Relaxed structures from a DFT study of these cases:
- a C vacancy with 3 N in place of 3 Si beside it near the interface of SiO2 on the polar faces of 4H-SiC
- a C vacancy near the interface of SiO2 on the polar faces of 4H-SiC

They can include metastable forms and reference structures, such as a clean host or a free molecule. Learned potentials proposed many of the starting structures, and made any amorphous part.

A periodic cell (C90H8N3O63Si117, charge -1), relaxed in r2SCAN:
281
Lattice="11.0972 0 0 -0.4268 11.089 0 -0.8096 0.6209 25.9901" pbc="T T T"
C 4.05 4.634 0.522
C 3.158 7.628 0.642
C 4.928 1.631 0.658
C 6.147 6.863 0.718
C 8.264 9.031 0.716
C 10.84 0.115 0.778
C 7.952 1.045 0.754
C 1.875 2.383 0.779
C 10.003 3.054 0.802
C 7.023 3.893 0.797
C 0.963 5.304 0.752
C 9.175 6.072 0.834
C 0.171 8.29 0.825
C 5.296 9.815 0.799
C 2.306 10.563 0.775
Si 2.745 5.856 1.197
Si 3.617 2.895 1.254
Si 5.727 5.131 1.319
Si 7.023 10.323 1.296
Si 1.448 0.663 1.404
Si 6.588 2.177 1.371
Si 0.595 3.58 1.409
Si 8.727 4.323 1.413
Si 7.842 7.324 1.377
Si 4.867 8.085 1.357
Si 1.882 8.821 1.366
Si 9.972 9.503 1.402
Si 4.025 11.042 1.382
Si 9.624 1.367 1.517
Si -0.235 6.587 1.465
C 2.743 5.847 3.148
C 3.61 2.899 3.177
C 5.718 5.113 3.217
C 4.869 8.069 3.238
C 7.024 10.313 3.211
C 1.457 0.669 3.281
C 6.586 2.153 3.252
C 0.605 3.608 3.284
C 8.725 4.362 3.283
C -0.231 6.572 3.317
C 7.863 7.321 3.26
C 1.891 8.806 3.252
C 9.988 9.525 3.285
C 4.024 11.034 3.256
C 9.595 1.387 3.351
Si 2.328 4.129 3.846
Si 6.16 0.43 3.883
Si 3.174 1.178 3.88
Si 8.293 2.636 3.915
Si 5.3 3.388 3.867
Si 10.434 4.843 3.927
Si 7.425 5.594 3.889
Si 4.441 6.339 3.862
Si 1.489 7.074 3.885
Si 9.57 7.807 3.919
Si 6.579 8.576 3.869
Si 3.595 9.302 3.89
Si 0.61 10.03 3.914
Si 8.712 10.754 3.931
Si 0.202 1.894 3.957
C 2.331 4.129 5.742
C 6.158 0.418 5.764
C 3.174 1.172 5.772
C 0.195 1.894 5.835
C 8.294 2.635 5.782
C 5.304 3.381 5.758
C 10.431 4.848 5.806
C 7.427 5.595 5.785
C 4.45 6.338 5.773
C 1.486 7.075 5.783
C 9.572 7.811 5.798
C 6.576 8.573 5.771
C 3.595 9.297 5.769
C 0.613 10.036 5.813
C 8.706 10.759 5.814
Si 9.563 1.402 6.429
Si 6.574 2.137 6.4
Si 3.607 2.889 6.412
Si 0.64 3.629 6.42
Si 8.712 4.356 6.417
Si 5.717 5.091 6.42
Si 2.755 5.834 6.421
Si -0.227 6.58 6.404
Si 7.849 7.332 6.398
Si 4.869 8.073 6.413
Si 1.904 8.805 6.431
Si 9.996 9.539 6.433
Si 6.989 10.293 6.445
Si 4.027 11.028 6.413
Si 1.491 0.675 6.458
C 6.575 2.123 8.236
C 9.562 1.397 8.304
C 3.609 2.882 8.264
C 0.651 3.628 8.302
C 8.713 4.355 8.3
C 5.714 5.078 8.33
C 2.754 5.827 8.323
C -0.229 6.591 8.276
C 7.84 7.342 8.27
C 4.874 8.071 8.313
C 1.901 8.808 8.327
C 9.992 9.55 8.314
C 4.026 11.017 8.26
C 1.502 0.681 8.371
C 6.977 10.306 8.357
Si 10.043 3.114 8.883
Si 6.976 3.776 8.909
Si 1.039 5.354 8.941
Si 9.14 6.122 8.855
Si 6.139 6.816 8.918
Si 3.175 7.555 8.948
Si 0.183 8.316 8.927
Si 8.262 9.072 8.93
Si -0.657 11.285 8.935
Si 7.821 0.975 8.973
Si 1.974 2.434 8.988
Si 3.997 4.535 8.983
Si 5.238 9.828 8.984
Si 2.401 10.537 8.98
Si 4.879 1.643 9.1
C 10.072 3.117 10.741
C 9.128 6.146 10.704
C 7.01 3.644 10.808
C 1.016 5.372 10.848
C 6.123 6.753 10.803
C 3.168 7.539 10.848
C 0.161 8.323 10.814
C 8.212 9.118 10.82
C -0.601 11.315 10.816
C 7.809 1.109 10.937
C 2.519 10.495 10.925
C 2.049 2.548 10.952
C 3.903 4.454 10.951
C 5.114 9.837 10.95
Si 8.737 4.356 11.133
Si 1.603 0.724 11.416
Si 5.728 4.954 11.401
Si -0.287 6.586 11.422
Si 7.83 7.314 11.41
Si 1.891 8.787 11.447
Si 9.992 9.589 11.412
Si 9.614 1.463 11.486
N 6.944 2.256 11.535
Si 0.607 3.657 11.493
Si 2.724 5.831 11.492
Si 4.864 8.024 11.497
Si 6.9 10.389 11.462
N 3.328 3.152 11.617
N 3.921 10.59 11.612
C 8.744 4.376 12.854
C 6.674 2.207 13.06
C 3.996 10.912 13.13
C 1.458 0.685 13.246
C 3.509 2.973 13.173
C 5.807 5.088 13.252
C -0.305 6.557 13.325
C 7.875 7.292 13.304
C 1.854 8.789 13.312
C 9.996 9.586 13.279
C 7.006 10.296 13.336
C 0.538 3.654 13.431
C 2.753 5.877 13.39
C 4.906 8.035 13.432
C 9.595 1.479 13.457
Si 6.139 0.47 13.75
Si 5.316 3.385 13.722
Si 3.173 1.153 13.751
Si 7.618 5.453 13.811
Si 8.351 2.902 13.875
Si 10.179 4.822 13.891
Si 4.533 6.279 13.919
Si 1.394 7.084 13.932
Si 9.575 7.839 13.852
Si 0.613 10.057 13.874
Si 8.713 10.814 13.93
Si 0.24 1.899 13.998
Si 2.222 4.206 14.019
Si 6.639 8.545 13.978
Si 3.54 9.201 14.01
C 8.693 4.44 15.176
O 5.959 0.634 15.377
O 3.06 1.049 15.416
O 5.384 3.467 15.392
H 1.226 7.159 15.381
O 4.793 6.069 15.539
O 9.534 7.98 15.484
O 0.722 10.243 15.517
O 6.988 8.597 15.613
O 3.329 8.932 15.646
O 8.719 10.566 15.566
O 0.52 1.688 15.655
O 1.976 4.447 15.654
Si 1.657 0.576 16.143
Si 8.492 9.053 16.124
H 8.658 4.481 16.26
Si 5.17 4.737 16.391
Si 6.165 0.801 16.974
H 10.418 1.688 17.056
Si 2.428 5.077 17.079
O 2.505 6.689 17.084
Si 3.078 8.209 17.088
O 7.428 1.782 17.235
O 3.892 4.432 17.343
O 6.308 5.064 17.496
O 5.999 10.419 17.639
O 4.864 1.497 17.671
O 8.821 9.015 17.684
O 1.383 11.503 17.749
O 4.529 8.171 17.784
O 9.994 1.474 17.9
O 2.047 9.034 18.034
Si 8.591 2.124 18.315
O 1.536 4.572 18.334
O 8.749 3.745 18.465
Si 5.61 9.1 18.517
O 8.979 6.483 18.626
Si 8.436 7.999 18.874
O 6.822 8.101 18.91
Si 1.52 10.312 18.878
Si 4.549 2.21 19.1
Si 5.891 4.997 19.102
O 2.985 2.575 19.293
O 5.47 3.475 19.414
Si 8.711 5.071 19.402
H 4.855 5.953 19.476
O 0.096 10.079 19.611
O 8.14 1.437 19.718
Si 1.886 3.69 19.66
O 4.993 9.611 19.909
O 7.217 5.248 19.999
O 2.573 10.605 20.099
O 4.991 1.156 20.231
O 0.513 2.997 20.177
O 9.094 8.575 20.222
O 9.775 4.867 20.598
Si 4.116 10.753 20.612
Si -0.98 9.704 20.765
O 2.425 4.632 20.896
Si 8.649 1.157 21.226
Si -0.544 3.604 21.262
O 9.242 10.979 21.255
O 9.496 2.47 21.686
O 1.05 6.692 21.762
O -0.214 9.029 22.029
O 7.34 0.925 22.174
Si 1.633 5.234 22.186
O 4.536 10.656 22.176
O 0.37 4.219 22.475
Si 0.195 7.65 22.752
Si 5.617 11.516 23.047
O 9.966 6.816 23.218
O 2.505 5.475 23.529
O 5.194 1.55 23.812
O 1.144 7.938 24.039
O 8.833 4.475 24.119
O 4.13 3.701 24.245
O 9.749 2.039 24.326
O 5.056 6.001 24.321
O 3.928 8.198 24.286
O 6.665 8.249 24.3
O 8.702 10.381 24.348
O 6.16 10.654 24.288
O -0.01 11.25 24.346
O 2.611 1.596 24.384
O 2.38 10.132 24.353
Si 9.589 5.895 24.492
Si 3.667 5.17 24.629
Si 4.076 2.2 24.762
Si 5.307 7.518 24.844
Si 2.433 8.575 24.785
Si 7.306 9.676 24.852
Si 1.488 11.332 24.927
Si 9.622 11.635 24.905
Si 8.789 3.132 25.066
O 7.432 2.15 25.34
O -0.096 5.684 25.305
O 8.545 6.779 25.373
H 0.98 3.014 25.674
H 6.244 4.503 25.692
H -0.663 8.862 25.72
H 4.456 10.446 25.696

A periodic cell (C90H8N3O63Si117, net moment 1 μB), relaxed in r2SCAN:
281
Lattice="11.0972 0 0 -0.4268 11.089 0 -0.8096 0.6209 25.9901" pbc="T T T"
C 4.053 4.637 0.524
C 3.161 7.631 0.645
C 4.931 1.634 0.662
C 6.149 6.867 0.722
C 8.267 9.035 0.719
C 10.843 0.118 0.782
C 7.955 1.048 0.758
C 1.878 2.386 0.783
C 10.006 3.057 0.807
C 7.026 3.897 0.801
C 0.966 5.307 0.754
C 9.178 6.075 0.837
C 0.175 8.294 0.829
C 5.299 9.819 0.804
C 2.309 10.567 0.78
Si 2.748 5.859 1.194
Si 3.621 2.899 1.251
Si 5.73 5.135 1.317
Si 7.027 10.326 1.293
Si 1.451 0.666 1.403
Si 6.59 2.18 1.369
Si 0.598 3.584 1.409
Si 8.731 4.326 1.412
Si 7.845 7.328 1.375
Si 4.87 8.088 1.356
Si 1.887 8.824 1.366
Si 9.975 9.507 1.4
Si 4.028 11.046 1.381
Si 9.628 1.37 1.517
Si -0.231 6.591 1.464
C 3.614 2.902 3.183
C 5.721 5.117 3.22
C 2.746 5.85 3.154
C 4.871 8.074 3.244
C 7.028 10.316 3.214
C 1.46 0.672 3.285
C 6.589 2.156 3.257
C 0.61 3.612 3.29
C 8.729 4.364 3.288
C -0.227 6.576 3.32
C 7.867 7.324 3.263
C 1.896 8.81 3.258
C 9.992 9.528 3.287
C 4.027 11.038 3.262
C 9.597 1.392 3.356
Si 2.333 4.131 3.844
Si 6.164 0.432 3.879
Si 3.176 1.181 3.877
Si 8.296 2.639 3.912
Si 5.303 3.393 3.863
Si 10.438 4.848 3.924
Si 7.429 5.598 3.887
Si 4.444 6.343 3.859
Si 1.492 7.077 3.884
Si 9.574 7.81 3.917
Si 6.583 8.579 3.867
Si 3.598 9.308 3.889
Si 0.612 10.033 3.912
Si 8.716 10.757 3.929
Si 0.205 1.898 3.954
C 6.161 0.422 5.771
C 3.177 1.176 5.78
C 0.198 1.897 5.838
C 8.296 2.638 5.791
C 5.307 3.385 5.764
C 2.335 4.131 5.754
C 10.435 4.851 5.808
C 7.43 5.599 5.786
C 4.452 6.343 5.775
C 1.489 7.078 5.786
C 9.575 7.814 5.8
C 6.58 8.576 5.773
C 3.598 9.303 5.782
C 0.615 10.038 5.815
C 8.709 10.762 5.816
Si 9.569 1.401 6.426
Si 6.583 2.142 6.384
Si 3.606 2.897 6.398
Si 0.639 3.631 6.42
Si 8.717 4.364 6.414
Si 5.722 5.102 6.416
Si 2.758 5.842 6.422
Si -0.225 6.584 6.404
Si 7.854 7.335 6.396
Si 4.876 8.075 6.413
Si 1.902 8.806 6.431
Si 9.999 9.54 6.432
Si 6.997 10.291 6.441
Si 4.03 11.027 6.4
Si 1.487 0.675 6.455
C 9.565 1.401 8.304
C 6.581 2.128 8.252
C 3.611 2.887 8.286
C 0.653 3.632 8.303
C 8.717 4.358 8.299
C 5.716 5.086 8.328
C 2.756 5.832 8.326
C -0.226 6.593 8.278
C 7.843 7.345 8.27
C 4.875 8.075 8.315
C 1.904 8.81 8.329
C 9.995 9.551 8.315
C 4.029 11.022 8.285
C 1.499 0.683 8.371
C 6.983 10.306 8.356
Si 4.886 1.652 8.904
Si 10.045 3.116 8.887
Si 6.987 3.804 8.911
Si 1.039 5.359 8.947
Si 9.144 6.127 8.858
Si 6.146 6.824 8.921
Si 0.183 8.317 8.932
Si 8.269 9.07 8.933
Si -0.659 11.283 8.939
Si 7.844 0.963 8.977
Si 1.951 2.433 8.993
Si 4.003 4.563 8.989
Si 3.177 7.559 8.954
Si 5.257 9.813 8.991
Si 2.38 10.531 8.987
C 10.075 3.116 10.742
C 9.129 6.147 10.705
C 7.006 3.652 10.8
C 6.125 6.761 10.804
C 0.164 8.325 10.817
C 8.216 9.117 10.822
C -0.607 11.316 10.818
C 7.808 1.107 10.932
C 2.05 2.545 10.947
C 3.908 4.458 10.945
C 1.018 5.373 10.852
C 3.172 7.542 10.852
C 5.119 9.842 10.946
C 2.517 10.5 10.921
Si 8.739 4.358 11.134
Si 1.593 0.722 11.425
Si 5.731 4.966 11.407
Si -0.286 6.587 11.43
Si 7.833 7.316 11.417
Si 9.992 9.587 11.42
Si 9.613 1.464 11.495
N 6.884 2.24 11.502
Si 0.608 3.659 11.499
Si 2.725 5.834 11.498
Si 4.867 8.028 11.505
Si 1.892 8.788 11.454
Si 6.909 10.383 11.473
N 3.376 3.108 11.582
N 3.941 10.671 11.576
C 8.743 4.373 12.852
C 6.666 2.206 13.058
C 3.998 10.92 13.127
C 1.456 0.685 13.248
C 3.514 2.968 13.168
C 5.807 5.09 13.25
C -0.306 6.555 13.329
C 7.876 7.29 13.307
C 1.855 8.79 13.314
C 9.998 9.585 13.283
C 7.008 10.296 13.339
C 0.539 3.653 13.432
C 2.755 5.877 13.392
C 4.907 8.038 13.434
C 9.594 1.478 13.46
Si 5.316 3.387 13.727
Si 6.139 0.469 13.757
Si 3.172 1.152 13.755
Si 7.617 5.452 13.813
Si 8.346 2.899 13.871
Si 10.176 4.819 13.893
Si 4.536 6.28 13.925
Si 1.394 7.084 13.938
Si 9.576 7.838 13.861
Si 0.613 10.057 13.881
Si 8.714 10.812 13.939
Si 0.24 1.898 14.007
Si 2.224 4.205 14.021
Si 6.642 8.545 13.986
Si 3.541 9.203 14.015
C 8.681 4.428 15.173
O 5.964 0.635 15.38
O 3.059 1.049 15.416
O 5.386 3.473 15.391
H 1.224 7.16 15.385
O 4.805 6.072 15.538
O 9.534 7.979 15.489
O 0.723 10.245 15.519
O 6.99 8.597 15.616
O 3.333 8.942 15.645
O 8.721 10.564 15.57
O 0.523 1.69 15.657
O 1.989 4.441 15.651
Si 8.493 9.052 16.136
Si 1.658 0.577 16.153
H 8.643 4.462 16.257
Si 5.177 4.742 16.399
Si 6.171 0.8 16.983
H 10.424 1.696 17.075
Si 2.432 5.079 17.081
O 2.509 6.692 17.068
Si 3.082 8.213 17.091
O 7.433 1.783 17.234
O 3.896 4.437 17.341
O 6.316 5.067 17.498
O 6.007 10.416 17.639
O 4.867 1.494 17.672
O 8.823 9.015 17.692
O 4.535 8.172 17.778
O 1.384 11.504 17.755
O 9.993 1.467 17.91
O 2.049 9.037 18.031
Si 8.592 2.125 18.322
O 1.538 4.575 18.331
O 8.756 3.747 18.462
Si 5.614 9.099 18.521
O 8.984 6.483 18.627
Si 8.438 7.997 18.884
O 6.824 8.098 18.913
Si 1.521 10.311 18.885
Si 4.552 2.209 19.103
Si 5.899 4.996 19.108
O 2.989 2.58 19.288
O 5.478 3.473 19.408
Si 8.718 5.071 19.404
H 4.861 5.952 19.478
O 0.095 10.076 19.611
O 8.136 1.441 19.723
Si 1.889 3.692 19.66
O 4.992 9.611 19.909
O 7.225 5.245 20.003
O 2.573 10.602 20.104
O 4.99 1.156 20.234
O 0.518 2.997 20.177
O 9.095 8.574 20.23
O 9.782 4.867 20.598
Si 4.117 10.752 20.616
Si -0.98 9.705 20.769
O 2.428 4.637 20.893
Si 8.652 1.16 21.229
Si -0.538 3.603 21.263
O 9.243 10.981 21.256
O 9.5 2.471 21.689
O 1.054 6.696 21.765
O -0.21 9.035 22.034
O 7.344 0.926 22.181
Si 1.636 5.237 22.184
O 4.539 10.654 22.179
O 0.376 4.221 22.476
Si 0.199 7.655 22.752
Si 5.62 11.515 23.047
O 9.97 6.82 23.222
O 2.51 5.478 23.529
O 5.198 1.549 23.817
O 1.145 7.941 24.044
O 8.833 4.48 24.126
O 9.752 2.043 24.331
O 4.137 3.704 24.252
O 5.062 6.002 24.328
O 3.932 8.2 24.29
O 6.671 8.249 24.305
O 6.161 10.655 24.294
O 2.612 1.603 24.392
O 2.388 10.136 24.359
O 8.706 10.383 24.353
O -0.007 11.252 24.352
Si 9.594 5.899 24.492
Si 3.67 5.173 24.625
Si 4.08 2.202 24.761
Si 5.311 7.521 24.844
Si 2.436 8.577 24.783
Si 7.31 9.679 24.851
Si 1.492 11.335 24.927
Si 9.624 11.638 24.905
Si 8.791 3.136 25.066
O 7.435 2.154 25.347
O -0.092 5.682 25.31
O 8.554 6.785 25.379
H 0.983 3.018 25.678
H 6.247 4.506 25.696
H -0.657 8.866 25.724
H 4.459 10.45 25.7

A periodic cell (C90H8N3O63Si117, net moment 1 μB), relaxed in r2SCAN:
281
Lattice="11.0972 0 0 -0.4268 11.089 0 -0.8096 0.6209 25.9901" pbc="T T T"
C 4.055 4.667 0.493
C 4.932 1.663 0.635
C 3.166 7.66 0.625
C 7.96 1.076 0.728
C 0.968 5.335 0.729
C 6.156 6.902 0.69
C 8.279 9.06 0.698
C 10.85 0.144 0.758
C 1.877 2.412 0.752
C 10.01 3.086 0.782
C 7.032 3.929 0.765
C 9.185 6.107 0.808
C 0.184 8.324 0.808
C 5.301 9.851 0.779
C 2.313 10.595 0.755
Si 3.619 2.928 1.214
Si 2.751 5.887 1.166
Si 6.595 2.211 1.33
Si 5.735 5.171 1.276
Si 7.852 7.358 1.349
Si 4.874 8.121 1.327
Si 1.894 8.854 1.346
Si 7.034 10.354 1.259
Si 1.455 0.693 1.379
Si 0.602 3.612 1.381
Si 8.738 4.359 1.376
Si -0.225 6.622 1.44
Si 9.983 9.534 1.379
Si 4.029 11.076 1.353
Si 9.636 1.397 1.485
C 3.609 2.932 3.144
C 2.748 5.881 3.131
C 6.594 2.193 3.218
C 8.74 4.404 3.249
C 5.725 5.162 3.176
C 7.875 7.358 3.236
C 4.875 8.113 3.216
C 1.904 8.843 3.244
C 7.036 10.345 3.182
C 4.029 11.071 3.235
C 1.468 0.701 3.265
C 9.61 1.419 3.321
C 0.619 3.642 3.265
C -0.22 6.612 3.297
C 10.002 9.557 3.268
Si 6.17 0.46 3.831
Si 5.296 3.44 3.796
Si 2.339 4.163 3.82
Si 4.444 6.386 3.824
Si 6.589 8.607 3.839
Si 3.182 1.214 3.852
Si 0.216 1.929 3.928
Si 8.314 2.676 3.854
Si 10.451 4.883 3.893
Si 7.436 5.634 3.851
Si 1.497 7.111 3.867
Si 9.58 7.841 3.9
Si 3.605 9.343 3.87
Si 0.619 10.063 3.899
Si 8.725 10.786 3.899
C 6.169 0.457 5.719
C 8.322 2.679 5.721
C 5.289 3.449 5.676
C 2.342 4.163 5.747
C 7.438 5.634 5.75
C 4.444 6.397 5.734
C 6.584 8.602 5.745
C 3.186 1.21 5.77
C 0.213 1.928 5.813
C 10.458 4.888 5.773
C 1.496 7.115 5.773
C 9.582 7.845 5.788
C 3.606 9.343 5.776
C 0.621 10.069 5.808
C 8.719 10.79 5.786
Si 6.58 2.22 6.218
Si 9.585 1.434 6.378
Si 3.62 2.934 6.363
Si 0.644 3.661 6.41
Si 8.744 4.403 6.361
Si 5.711 5.162 6.352
Si 2.765 5.881 6.41
Si -0.216 6.617 6.395
Si 7.86 7.365 6.387
Si 4.883 8.113 6.406
Si 1.909 8.84 6.429
Si 10.003 9.569 6.429
Si 7.003 10.312 6.397
Si 4.045 11.063 6.371
Si 1.491 0.703 6.452
C 6.571 2.263 8.031
C 8.759 4.397 8.228
C 5.694 5.16 8.234
C 9.569 1.428 8.26
C 3.64 2.906 8.308
C 0.661 3.648 8.297
C 2.761 5.859 8.316
C -0.213 6.621 8.272
C 7.848 7.377 8.268
C 4.883 8.122 8.315
C 1.919 8.843 8.331
C 9.998 9.575 8.32
C 6.989 10.344 8.307
C 4.056 11.066 8.306
C 1.502 0.704 8.375
Si 7.788 1.06 8.716
Si 4.978 1.699 8.686
Si 7.006 3.93 8.768
Si 10.039 3.129 8.881
Si 1.044 5.376 8.947
Si 9.156 6.15 8.856
Si 6.145 6.858 8.921
Si 0.193 8.341 8.94
Si 8.269 9.102 8.947
Si -0.243 0.215 8.954
Si 1.955 2.445 9.001
Si 4.025 4.61 8.979
Si 3.188 7.585 8.962
Si 5.293 9.848 9.018
Si 2.388 10.558 9.007
N 7.259 1.413 10.299
C 7.008 4.021 10.562
C 10.057 3.081 10.745
C 9.152 6.133 10.708
C 1.019 5.361 10.849
C 6.111 6.792 10.815
C 0.178 8.325 10.825
C 8.225 9.075 10.85
C -0.599 11.305 10.843
C 3.914 4.465 10.942
C 3.173 7.534 10.86
C 2.542 10.497 10.945
C 2.065 2.535 10.95
C 5.132 9.84 10.988
Si 8.717 4.345 11.135
C 7.896 0.856 11.269
Si 5.716 4.987 11.436
Si -0.277 6.578 11.435
Si 7.84 7.274 11.438
Si 1.607 0.713 11.458
Si 0.606 3.644 11.51
Si 2.723 5.819 11.507
Si 4.859 8.021 11.536
Si 1.902 8.779 11.476
Si 9.999 9.567 11.453
Si 9.682 1.454 11.634
N 3.42 3.076 11.563
N 3.969 10.685 11.616
Si 6.902 10.208 11.666
C 8.71 4.277 12.858
C 3.546 2.928 13.18
C 4.014 10.882 13.187
C 1.472 0.658 13.276
C 5.811 5.027 13.293
C -0.305 6.512 13.324
C 7.884 7.229 13.331
C 1.862 8.755 13.334
C 10.01 9.542 13.319
C 0.549 3.619 13.442
C 2.757 5.841 13.396
C 4.908 7.991 13.462
C 7.013 10.178 13.493
C 9.628 1.428 13.567
C 6.665 2.076 13.612
Si 3.195 1.121 13.781
Si 7.624 5.388 13.834
Si 8.312 2.821 13.947
Si 5.349 3.31 13.857
Si 10.162 4.767 13.887
Si 1.391 7.04 13.942
Si 9.583 7.785 13.887
Si 0.628 10.028 13.91
Si 6.149 0.379 13.971
Si 2.244 4.167 14.03
Si 4.536 6.234 13.956
Si 8.728 10.742 14.029
Si 0.264 1.871 14.062
Si 6.646 8.445 14.077
Si 3.546 9.16 14.057
C 8.72 4.409 15.186
O 3.075 1.038 15.441
H 1.218 7.111 15.387
O 5.226 3.53 15.512
O 9.556 7.91 15.519
O 0.743 10.231 15.546
O 4.763 6.111 15.584
O 5.405 11.276 15.579
O 0.56 1.683 15.707
O 2.033 4.405 15.665
O 6.999 8.446 15.706
O 3.318 8.877 15.68
O 8.735 10.462 15.654
Si 1.685 0.56 16.188
Si 8.494 8.943 16.199
H 8.714 4.492 16.268
Si 5.113 4.804 16.494
Si 6.135 0.608 17.102
H 10.412 1.651 17.09
Si 2.376 5.062 17.117
O 2.405 6.678 17.114
Si 3.07 8.165 17.133
O 7.38 1.646 17.236
O 3.855 4.528 17.476
O 6.271 5.111 17.582
O 4.828 1.339 17.748
O 4.525 8.077 17.825
O 8.782 8.898 17.76
O 1.39 11.484 17.789
O 9.958 1.403 17.907
O 6.051 10.308 17.886
O 2.077 9.029 18.078
Si 8.543 2.042 18.303
O 1.464 4.487 18.328
O 8.692 3.666 18.437
O 8.944 6.387 18.658
Si 5.574 8.966 18.662
Si 1.505 10.288 18.917
Si 8.405 7.891 18.959
Si 4.546 2.114 19.146
O 6.792 7.982 19.073
Si 5.88 4.921 19.187
O 2.995 2.532 19.31
O 5.499 3.369 19.391
Si 8.691 4.965 19.411
O 0.056 10.036 19.588
O 8.107 1.387 19.725
Si 1.872 3.627 19.657
H 4.845 5.835 19.658
O 4.859 9.453 20.019
O 7.223 5.126 20.072
O 0.534 2.895 20.208
O 2.509 10.585 20.177
O 4.973 1.07 20.296
O 9.115 8.469 20.281
O 9.793 4.764 20.57
Si 4.06 10.675 20.684
Si -0.992 9.653 20.763
O 2.404 4.603 20.872
Si 8.632 1.101 21.22
O 9.203 10.909 21.243
Si -0.534 3.522 21.267
O 9.5 2.394 21.697
O 1.045 6.67 21.745
O -0.176 9.039 22.03
O 7.326 0.881 22.177
Si 1.618 5.207 22.161
O 4.508 10.606 22.244
O 0.366 4.184 22.472
Si 0.215 7.649 22.731
Si 5.603 11.502 23.052
O 9.974 6.833 23.196
O 2.501 5.463 23.501
O 5.196 1.564 23.796
O 1.164 7.93 24.024
O 8.823 4.509 24.105
O 4.165 3.729 24.235
O 9.764 2.077 24.319
O 5.056 6.036 24.295
O 3.937 8.236 24.268
O 6.679 8.278 24.272
O 2.372 10.154 24.333
O 8.707 10.414 24.329
O 6.157 10.685 24.325
O -0.006 11.281 24.326
O 2.613 1.63 24.367
Si 9.593 5.923 24.468
Si 3.672 5.195 24.591
Si 4.083 2.226 24.735
Si 5.316 7.554 24.81
Si 2.438 8.598 24.759
Si 7.319 9.701 24.833
Si 1.491 11.362 24.9
Si 9.627 11.667 24.881
Si 8.793 3.165 25.041
O 7.438 2.183 25.318
O -0.096 5.7 25.289
O 8.564 6.826 25.352
H 0.973 3.039 25.647
H 6.253 4.54 25.66
H -0.645 8.898 25.702
H 4.457 10.481 25.677
